Relaxed structures from a DFT study of Mg on Si's site in Si (Fd-3m)

They can include metastable forms and reference structures, such as a clean host or a free molecule. Learned potentials proposed many of the starting structures, and made any amorphous part.

A periodic cell (MgSi511, charge -2), relaxed in r2SCAN:
512
Lattice="21.777 0 0 0 0 21.777 0 -21.777 0" pbc="T T T"
Si 8.157 -19.063 0.009
Si 13.61 -19.055 0
Si 19.059 -19.053 -0.002
Si -0.002 -16.337 -0.001
Si 5.435 -16.342 0.009
Si 10.888 -16.334 0
Si 16.331 -16.331 -0.001
Si 2.721 -13.614 0.001
Si 8.164 -13.611 0.001
Si 13.61 -13.61 -0.001
Si 19.053 -13.608 -0.002
Si 0 -10.888 0
Si 5.444 -10.888 0
Si 10.888 -10.889 -0.001
Si 16.332 -10.888 -0.001
Si 2.723 -8.163 0.001
Si 8.167 -8.168 -0.001
Si 13.611 -8.166 -0.001
Si 19.056 -8.166 0
Si 0.008 -5.436 0.008
Si 5.445 -5.439 -0.001
Si 10.89 -5.445 -0.002
Si 16.333 -5.442 0
Si 8.161 -2.723 -0.001
Si 13.61 -2.721 0
Si 19.063 -2.714 0.008
Si 10.885 -0.001 0.001
Si 16.336 0.001 0
Si 1.273 -20.33 1.276
Si 4.168 -1.449 1.276
Si 6.786 -20.42 1.366
Si 12.247 -20.416 1.361
Si 17.699 -20.416 1.362
Si 4.078 -17.712 1.366
Si 9.525 -17.693 1.36
Si 14.972 -17.694 1.362
Si 20.388 -17.667 1.374
Si 1.361 -14.977 1.362
Si 6.805 -14.974 1.36
Si 12.249 -14.971 1.361
Si 17.677 -14.955 1.36
Si 4.083 -12.252 1.361
Si 20.416 -12.25 1.362
Si 9.527 -12.249 1.361
Si 14.966 -12.244 1.36
Si 1.361 -9.525 1.361
Si 6.804 -9.526 1.362
Si 12.254 -9.532 1.36
Si 17.693 -9.528 1.36
Si 4.082 -6.799 1.362
Si 9.544 -6.822 1.36
Si 14.971 -6.805 1.361
Si 20.415 -6.803 1.36
Si 1.365 -4.065 1.365
Si 6.832 -4.11 1.374
Si 12.248 -4.082 1.362
Si 17.695 -4.084 1.36
Si 9.521 -1.36 1.362
Si 14.973 -1.361 1.361
Si 20.433 -1.357 1.365
Mg 2.724 -21.774 2.719
Si 10.885 -19.056 2.723
Si 16.335 -19.055 2.721
Si 21.753 -19.031 2.693
Si 2.721 -16.342 2.722
Si 8.19 -16.309 2.726
Si 13.61 -16.333 2.722
Si 19.03 -16.308 2.718
Si 0 -13.613 2.721
Si 5.443 -13.614 2.723
Si 10.898 -13.6 2.722
Si 16.322 -13.6 2.722
Si 2.722 -10.888 2.722
Si 8.166 -10.888 2.722
Si 13.611 -10.888 2.722
Si 19.055 -10.888 2.722
Si 0.001 -8.163 2.723
Si 5.443 -8.163 2.721
Si 10.898 -8.176 2.722
Si 16.323 -8.176 2.722
Si 8.19 -5.468 2.718
Si 19.031 -5.467 2.725
Si 2.722 -5.434 2.722
Si 13.61 -5.443 2.722
Si 5.467 -2.745 2.693
Si 10.885 -2.721 2.721
Si 16.336 -2.721 2.723
Si 21.755 -2.744 2.75
Si 8.156 0 2.722
Si 13.61 0 2.722
Si 19.064 0.001 2.722
Si 5.466 -19.033 2.752
Si 9.521 -20.417 4.083
Si 14.973 -20.416 4.083
Si 20.433 -20.419 4.079
Si 1.364 -17.711 4.079
Si 6.831 -17.667 4.071
Si 12.248 -17.694 4.082
Si 17.695 -17.693 4.084
Si 4.082 -14.977 4.083
Si 9.543 -14.955 4.084
Si 14.971 -14.971 4.083
Si 20.415 -14.973 4.084
Si 1.361 -12.251 4.083
Si 6.804 -12.251 4.083
Si 12.254 -12.245 4.084
Si 17.693 -12.249 4.083
Si 4.083 -9.526 4.083
Si 9.527 -9.528 4.084
Si 14.967 -9.531 4.084
Si 20.416 -9.526 4.082
Si 1.362 -6.799 4.082
Si 6.806 -6.803 4.084
Si 12.25 -6.806 4.083
Si 17.677 -6.821 4.083
Si 4.079 -4.065 4.079
Si 9.525 -4.084 4.084
Si 14.972 -4.082 4.082
Si 20.39 -4.109 4.07
Si 6.787 -1.357 4.08
Si 12.247 -1.361 4.083
Si 17.699 -1.36 4.082
Si 4.168 -20.33 4.171
Si 1.276 -1.445 4.167
Si 8.162 -19.053 5.445
Si 13.61 -19.055 5.444
Si 19.063 -19.062 5.436
Si 0.007 -16.341 5.436
Si 5.445 -16.337 5.445
Si 10.89 -16.331 5.445
Si 16.332 -16.334 5.444
Si 2.722 -13.613 5.443
Si 8.167 -13.609 5.445
Si 13.611 -13.61 5.445
Si 19.056 -13.61 5.444
Si 0 -10.888 5.443
Si 5.443 -10.889 5.444
Si 10.888 -10.888 5.445
Si 16.333 -10.888 5.445
Si 2.721 -8.163 5.443
Si 8.164 -8.166 5.444
Si 13.61 -8.166 5.445
Si 19.053 -8.167 5.445
Si -0.001 -5.439 5.445
Si 5.436 -5.436 5.436
Si 10.888 -5.442 5.444
Si 16.331 -5.445 5.445
Si 8.158 -2.714 5.436
Si 13.611 -2.721 5.444
Si 19.059 -2.723 5.445
Si 10.885 0.001 5.443
Si 16.336 0 5.443
Si 5.467 -21.748 5.467
Si 2.75 -19.031 5.467
Si 2.694 -2.744 5.466
Si 21.755 -0.028 5.466
Si 1.365 -20.419 6.787
Si 6.832 -20.429 6.832
Si 12.248 -20.416 6.805
Si 17.695 -20.415 6.806
Si 4.07 -17.667 6.832
Si 9.526 -17.696 6.803
Si 14.97 -17.693 6.806
Si 20.42 -17.698 6.801
Si 1.359 -14.973 6.806
Si 6.803 -14.972 6.803
Si 12.25 -14.971 6.806
Si 17.695 -14.973 6.805
Si 4.082 -12.25 6.805
Si 9.527 -12.248 6.806
Si 14.972 -12.25 6.806
Si 20.415 -12.248 6.806
Si 1.361 -9.526 6.805
Si 6.806 -9.529 6.806
Si 12.249 -9.526 6.806
Si 17.693 -9.528 6.806
Si 4.084 -6.803 6.806
Si 9.525 -6.804 6.805
Si 14.971 -6.805 6.806
Si 20.418 -6.804 6.803
Si 1.374 -4.109 6.831
Si 6.8 -4.078 6.801
Si 12.251 -4.084 6.806
Si 17.694 -4.081 6.803
Si 4.079 -1.357 6.788
Si 9.525 -1.362 6.806
Si 14.972 -1.36 6.804
Si 20.39 -1.348 6.831
Si 8.19 -21.773 8.19
Si 0.008 -19.062 8.158
Si 5.445 -19.053 8.162
Si 10.89 -19.053 8.168
Si 16.332 -19.055 8.164
Si 2.725 -16.308 8.19
Si 8.165 -16.333 8.165
Si 13.611 -16.331 8.167
Si 19.059 -16.337 8.162
Si 0 -13.61 8.164
Si 5.445 -13.609 8.168
Si 10.888 -13.61 8.167
Si 16.334 -13.611 8.166
Si 2.722 -10.888 8.166
Si 8.167 -10.888 8.167
Si 13.611 -10.888 8.166
Si 19.054 -10.888 8.167
Si -0.001 -8.167 8.167
Si 5.444 -8.166 8.165
Si 10.887 -8.165 8.166
Si 16.333 -8.165 8.166
Si 2.718 -5.467 8.189
Si 8.162 -5.44 8.162
Si 13.61 -5.445 8.167
Si 19.056 -5.442 8.165
Si -0.001 -2.723 8.161
Si 5.436 -2.714 8.158
Si 10.888 -2.722 8.165
Si 16.331 -2.723 8.167
Si 2.722 0.001 8.156
Si 13.61 0 8.166
Si 19.031 -0.003 8.189
Si 4.082 -20.416 9.521
Si 9.543 -20.415 9.544
Si 14.971 -20.415 9.528
Si 20.415 -20.415 9.525
Si 1.36 -17.693 9.525
Si 6.803 -17.695 9.527
Si 12.25 -17.692 9.528
Si 17.695 -17.694 9.526
Si 4.083 -14.955 9.544
Si 9.526 -14.972 9.526
Si 14.973 -14.971 9.527
Si 20.416 -14.973 9.526
Si 17.693 -12.25 9.527
Si 1.36 -12.249 9.527
Si 6.806 -12.249 9.528
Si 12.249 -12.249 9.527
Si 4.083 -9.528 9.528
Si 9.527 -9.526 9.528
Si 14.972 -9.527 9.527
Si 20.415 -9.528 9.527
Si 1.361 -6.821 9.543
Si 6.805 -6.804 9.526
Si 12.248 -6.805 9.527
Si 17.695 -6.804 9.526
Si 4.084 -4.084 9.526
Si 9.525 -4.083 9.526
Si 14.971 -4.084 9.527
Si 20.418 -4.081 9.526
Si 1.362 -1.36 9.521
Si 6.806 -1.362 9.526
Si 12.25 -1.361 9.528
Si 17.677 -1.361 9.543
Si 2.723 -19.055 10.885
Si 8.167 -19.053 10.89
Si 13.61 -19.054 10.888
Si 19.056 -19.055 10.888
Si 0 -16.334 10.888
Si 5.445 -16.331 10.89
Si 10.888 -16.332 10.888
Si 16.334 -16.333 10.887
Si 2.721 -13.6 10.898
Si 8.166 -13.611 10.888
Si 13.611 -13.61 10.888
Si 19.055 -13.611 10.887
Si -0.001 -10.888 10.888
Si 5.445 -10.888 10.888
Si 10.888 -10.888 10.888
Si 16.333 -10.888 10.888
Si 2.722 -8.176 10.898
Si 8.166 -8.165 10.887
Si 13.61 -8.166 10.888
Si 19.054 -8.165 10.888
Si -0.001 -5.445 10.89
Si 5.444 -5.442 10.888
Si 10.887 -5.443 10.887
Si 16.333 -5.444 10.888
Si 2.721 -2.721 10.885
Si 8.164 -2.722 10.888
Si 13.61 -2.722 10.888
Si 19.053 -2.723 10.889
Si 0.001 0 10.885
Si 5.443 0.001 10.885
Si 10.898 0 10.898
Si 16.323 0.001 10.898
Si 1.361 -20.416 12.248
Si 6.804 -20.416 12.249
Si 17.693 -20.415 12.25
Si 4.082 -17.694 12.249
Si 14.972 -17.693 12.249
Si 1.36 -14.971 12.25
Si 12.249 -14.971 12.249
Si 17.693 -14.971 12.248
Si 9.527 -12.249 12.249
Si 14.971 -12.249 12.249
Si 20.415 -12.25 12.249
Si 6.805 -9.527 12.249
Si 12.249 -9.527 12.25
Si 17.694 -9.527 12.249
Si 4.083 -6.806 12.25
Si 9.527 -6.805 12.248
Si 14.972 -6.805 12.249
Si 20.415 -6.805 12.25
Si 1.361 -4.082 12.248
Si 12.249 -4.083 12.249
Si 17.693 -4.084 12.25
Si 4.083 -1.361 12.248
Si 20.416 -1.36 12.248
Si 12.254 -20.415 12.254
Si 9.527 -17.692 12.25
Si 20.415 -17.693 12.251
Si 6.806 -14.971 12.25
Si 4.083 -12.245 12.254
Si 1.36 -9.531 12.254
Si 6.806 -4.084 12.251
Si 9.527 -1.361 12.25
Si 14.967 -1.361 12.254
Si 0 -19.055 13.611
Si 5.443 -19.055 13.61
Si 10.888 -19.054 13.611
Si 16.332 -19.054 13.61
Si 2.722 -16.333 13.611
Si 8.167 -16.331 13.611
Si 13.61 -16.333 13.61
Si 19.053 -16.331 13.61
Si -0.001 -13.61 13.61
Si 5.444 -13.61 13.611
Si 10.888 -13.61 13.611
Si 16.333 -13.61 13.61
Si 2.722 -10.888 13.61
Si 8.166 -10.888 13.611
Si 13.61 -10.888 13.61
Si 19.055 -10.888 13.61
Si -0.001 -8.166 13.61
Si 5.445 -8.166 13.61
Si 10.888 -8.166 13.61
Si 16.333 -8.166 13.611
Si 2.722 -5.443 13.61
Si 8.167 -5.445 13.61
Si 13.611 -5.444 13.61
Si 19.054 -5.445 13.611
Si 0 -2.721 13.61
Si 5.444 -2.722 13.611
Si 10.889 -2.722 13.61
Si 16.333 -2.722 13.61
Si 2.722 0 13.61
Si 8.166 0 13.611
Si 13.61 0 13.61
Si 19.055 0 13.61
Si 4.083 -20.416 14.974
Si 9.527 -20.415 14.972
Si 14.966 -20.415 14.967
Si 20.416 -20.416 14.973
Si 1.361 -17.694 14.973
Si 6.805 -17.693 14.97
Si 12.248 -17.693 14.972
Si 17.693 -17.692 14.971
Si 4.083 -14.971 14.971
Si 9.527 -14.971 14.973
Si 14.971 -14.971 14.972
Si 20.414 -14.971 14.971
Si 6.805 -12.25 14.972
Si 1.36 -12.244 14.967
Si 12.249 -12.249 14.972
Si 17.694 -12.249 14.972
Si 4.084 -9.532 14.967
Si 9.527 -9.527 14.972
Si 14.971 -9.527 14.971
Si 20.415 -9.526 14.972
Si 1.36 -6.805 14.971
Si 6.806 -6.805 14.971
Si 12.249 -6.805 14.972
Si 17.693 -6.805 14.973
Si 4.082 -4.083 14.973
Si 9.527 -4.084 14.971
Si 14.972 -4.083 14.972
Si 20.415 -4.083 14.97
Si 1.361 -1.361 14.973
Si 6.804 -1.36 14.973
Si 12.254 -1.362 14.967
Si 17.693 -1.361 14.971
Si 2.721 -19.055 16.336
Si 8.164 -19.055 16.333
Si 13.61 -19.054 16.333
Si 19.053 -19.053 16.331
Si -0.002 -16.331 16.331
Si 5.443 -16.334 16.333
Si 10.887 -16.333 16.334
Si 16.333 -16.332 16.333
Si 2.722 -13.6 16.322
Si 8.165 -13.612 16.334
Si 13.61 -13.61 16.333
Si 19.054 -13.611 16.333
Si -0.001 -10.888 16.332
Si 5.445 -10.889 16.333
Si 10.888 -10.888 16.333
Si 16.333 -10.888 16.333
Si 2.722 -8.176 16.322
Si 8.166 -8.166 16.333
Si 13.611 -8.166 16.333
Si 19.055 -8.165 16.334
Si 0 -5.442 16.332
Si 5.445 -5.445 16.331
Si 10.888 -5.444 16.333
Si 16.334 -5.443 16.334
Si 2.722 -2.721 16.336
Si 8.167 -2.723 16.331
Si 13.611 -2.722 16.333
Si 19.056 -2.721 16.332
Si 0 0.001 16.336
Si 5.443 -0.001 16.336
Si 10.898 0 16.323
Si 16.322 0 16.322
Si 1.361 -20.417 17.7
Si 6.805 -20.415 17.696
Si 12.249 -20.415 17.694
Si 17.677 -20.415 17.677
Si 4.083 -17.693 17.696
Si 9.525 -17.694 17.696
Si 14.97 -17.692 17.693
Si 20.418 -17.696 17.694
Si 1.361 -14.955 17.677
Si 6.804 -14.973 17.696
Si 12.248 -14.971 17.694
Si 17.694 -14.973 17.695
Si 9.527 -12.251 17.694
Si 4.083 -12.249 17.694
Si 14.971 -12.249 17.694
Si 20.414 -12.248 17.693
Si 1.36 -9.528 17.693
Si 6.806 -9.528 17.694
Si 12.249 -9.527 17.694
Si 17.693 -9.526 17.693
Si 4.083 -6.822 17.677
Si 9.526 -6.804 17.695
Si 14.973 -6.805 17.693
Si 20.416 -6.804 17.695
Si 1.359 -4.084 17.695
Si 6.803 -4.081 17.694
Si 12.25 -4.084 17.694
Si 17.695 -4.082 17.695
Si 4.082 -1.36 17.7
Si 9.543 -1.361 17.677
Si 14.971 -1.361 17.693
Si 20.415 -1.362 17.695
Si 19.031 -21.773 19.03
Si 2.718 -16.309 19.031
Si 2.725 -5.468 19.03
Si 8.19 -0.004 19.031
Si -0.002 -19.053 19.059
Si 5.435 -19.063 19.064
Si 10.888 -19.055 19.057
Si 16.331 -19.053 19.053
Si 8.162 -16.337 19.059
Si 13.609 -16.331 19.054
Si 19.056 -16.334 19.056
Si -0.001 -13.609 19.053
Si 5.443 -13.611 19.057
Si 10.887 -13.612 19.055
Si 16.333 -13.611 19.054
Si 2.722 -10.888 19.055
Si 8.167 -10.889 19.054
Si 13.61 -10.888 19.055
Si 19.053 -10.887 19.053
Si 0 -8.166 19.056
Si 5.445 -8.168 19.053
Si 10.888 -8.166 19.054
Si 16.334 -8.165 19.055
Si 8.165 -5.443 19.056
Si 13.611 -5.445 19.054
Si 19.059 -5.44 19.059
Si 0.007 -2.714 19.063
Si 5.445 -2.723 19.059
Si 10.89 -2.723 19.053
Si 16.332 -2.721 19.056
Si 2.722 0 19.064
Si 13.61 0 19.055
Si 4.078 -20.42 20.435
Si 9.525 -20.415 20.416
Si 14.972 -20.416 20.416
Si 20.388 -20.429 20.389
Si 1.373 -17.667 20.39
Si 6.8 -17.699 20.421
Si 12.25 -17.693 20.415
Si 17.694 -17.695 20.418
Si 4.083 -14.974 20.416
Si 9.525 -14.973 20.417
Si 14.97 -14.971 20.415
Si 20.417 -14.972 20.418
Si 1.361 -12.251 20.416
Si 12.248 -12.25 20.415
Si 6.806 -12.248 20.415
Si 17.693 -12.248 20.415
Si 4.082 -9.526 20.417
Si 9.527 -9.528 20.415
Si 14.972 -9.526 20.415
Si 20.415 -9.529 20.415
Si 1.36 -6.803 20.415
Si 6.803 -6.805 20.418
Si 12.25 -6.805 20.415
Si 17.695 -6.804 20.416
Si 4.07 -4.11 20.389
Si 9.526 -4.081 20.418
Si 14.97 -4.084 20.415
Si 20.42 -4.078 20.42
Si 1.364 -1.357 20.434
Si 12.248 -1.36 20.417
Si 17.695 -1.362 20.415
Si 6.831 -1.348 20.39
Si 21.753 -21.748 21.753
Si 2.692 -19.032 21.755
Si 2.75 -2.745 21.753
Si 5.466 -0.029 21.755
